Relaxed crystal structures

Ag2IrI6 (R-3), relaxed in r2SCAN+rVV10:
{"group": "R-3", "cell": {"a": 7.222, "c": 19.031}, "sites": [["Ag", "6c", 0, 0, 0.3283], ["Ir", "3a", 0, 0, 0], ["I", "18f", 0.0098, 0.306, 0.082]]}

CaAgI (P-3m1), relaxed in r2SCAN+rVV10:
{"group": "P-3m1", "cell": {"a": 4.645, "c": 10.403}, "sites": [["Ca", "2c", 0, 0, 0.1782], ["Ag", "2d", "1/3", "2/3", -0.0018], ["I", "2d", "2/3", "1/3", 0.3396]]}

Sr2Ag2I (R-3m), relaxed in r2SCAN+rVV10:
{"group": "R-3m", "cell": {"a": 4.641, "c": 26.475}, "sites": [["I", "3a", 0, 0, 0], ["Sr", "6c", 0, 0, 0.4242], ["Ag", "6c", 0, 0, 0.1693]]}

Na2Ag2I (R-3m), relaxed in r2SCAN+rVV10:
{"group": "R-3m", "cell": {"a": 4.612, "c": 22.062}, "sites": [["I", "3a", 0, 0, 0], ["Na", "6c", 0, 0, 0.4159], ["Ag", "6c", 0, 0, 0.1627]]}

Ca2Ag2I (R-3m), relaxed in r2SCAN+rVV10:
{"group": "R-3m", "cell": {"a": 4.558, "c": 24.691}, "sites": [["I", "3a", 0, 0, 0], ["Ca", "6c", 0, 0, 0.4259], ["Ag", "6c", 0, 0, 0.1709]]}

Ba2Ag2I (R-3m), relaxed in r2SCAN+rVV10:
{"group": "R-3m", "cell": {"a": 4.753, "c": 27.586}, "sites": [["I", "3a", 0, 0, 0], ["Ba", "6c", 0, 0, 0.4221], ["Ag", "6c", 0, 0, 0.168]]}

SrAgI (P-3m1), relaxed in r2SCAN+rVV10:
{"group": "P-3m1", "cell": {"a": 4.767, "c": 10.9}, "sites": [["Sr", "2c", 0, 0, 0.1845], ["Ag", "2d", "1/3", "2/3", 0.0016], ["I", "2d", "2/3", "1/3", 0.3485]]}

Sr3Ag4I (R-3m), relaxed in r2SCAN+rVV10:
{"group": "R-3m", "cell": {"a": 4.718, "c": 37.589}, "sites": [["I", "3a", 0, 0, 0], ["Sr", "3b", 0, 0, 0.5], ["Sr", "6c", 0, 0, 0.3958], ["Ag", "6c", 0, 0, 0.1142], ["Ag", "6c", 0, 0, 0.2208]]}

Ba2Ir2I (R-3m), relaxed in PBE:
{"group": "R-3m", "cell": {"a": 4.427, "c": 29.012}, "sites": [["I", "3a", 0, 0, 0], ["Ba", "6c", 0, 0, 0.4258], ["Ir", "6c", 0, 0, 0.1668]]}

Y2AgI2 (P-3m1), relaxed in PBE:
{"group": "P-3m1", "cell": {"a": 4.09, "c": 12.252}, "sites": [["Ag", "1a", 0, 0, 0], ["Y", "2d", "1/3", "2/3", 0.1504], ["I", "2d", "2/3", "1/3", 0.32]]}

Li4AgI (R-3m), relaxed in r2SCAN+rVV10:
{"group": "R-3m", "cell": {"a": 4.366, "c": 44.651}, "sites": [["Li", "3a", 0, 0, 0], ["Li", "3b", 0, 0, 0.5], ["I", "6c", 0, 0, 0.3709], ["Li", "6c", 0, 0, 0.2582], ["Li", "6c", 0, 0, 0.4372], ["Ag", "6c", 0, 0, 0.1249], ["Li", "6c", 0, 0, 0.1906]]}

Li4AgI (R-3m), relaxed in optB86b-vdW:
{"group": "R-3m", "cell": {"a": 4.38, "c": 44.326}, "sites": [["Li", "3a", 0, 0, 0], ["Li", "3b", 0, 0, 0.5], ["I", "6c", 0, 0, 0.371], ["Li", "6c", 0, 0, 0.2581], ["Li", "6c", 0, 0, 0.4376], ["Ag", "6c", 0, 0, 0.1252], ["Li", "6c", 0, 0, 0.1901]]}
